Relaxed point defects in LaIr2Ga3 (Cmcm)

Each is one defect in a periodic cell, named by the atoms that it adds and removes. Nearby atoms may have rearranged, and its site needn't be the most stable one. Unless it was free, the lattice is the bulk crystal's, which may come from another functional.

One Ir vacancy (Ga24Ir15La8), relaxed in r2SCAN:
47
Lattice="0 7.9172 -5.6656 0 7.9172 5.6656 9.7787 0 0" pbc="T T T"
Ga 1.818 6.247 -4.278
Ga 8.03 6.24 -4.27
Ga 4.807 8.247 -4.251
La 9.728 9.151 -4.225
Ir 2.011 3.959 -2.833
Ir 7.73 3.959 -2.833
Ir 2.826 7.917 -2.834
Ir 6.941 7.943 -2.815
La 4.917 2.761 -1.462
Ga 3.181 13.615 -1.511
Ga 9.775 3.528 -1.401
Ga 3.116 5.657 -1.371
Ga 6.635 5.687 -1.41
La 9.774 6.674 -1.424
Ga 4.876 7.52 -1.392
Ga 1.733 9.673 -1.388
Ga 8.056 9.659 -1.397
La 4.908 10.656 -1.376
Ga 0.003 11.504 -1.397
Ga 6.578 13.615 -1.433
Ir 6.816 0 0
Ir 2.082 3.82 0.005
Ir 7.704 3.926 0.002
Ir 2.793 7.917 0
Ir 6.966 7.917 0
Ir 7.704 11.908 -0.002
Ir 2.082 12.015 -0.005
Ga 6.578 2.22 1.433
Ga 0.003 4.331 1.397
La 4.908 5.179 1.376
Ga 1.733 6.161 1.388
Ga 8.056 6.176 1.397
Ga 4.876 8.315 1.392
La 9.774 9.161 1.424
Ga 6.635 10.148 1.41
Ga 3.116 10.178 1.371
Ga 9.775 12.307 1.401
Ga 3.181 2.22 1.511
La 4.917 13.074 1.462
Ir 2.057 3.959 2.833
Ir 7.711 3.959 2.833
Ir 2.826 7.917 2.834
Ir 6.941 7.892 2.815
La 9.728 6.683 4.225
Ga 4.807 7.588 4.251
Ga 1.818 9.588 4.278
Ga 8.03 9.595 4.27
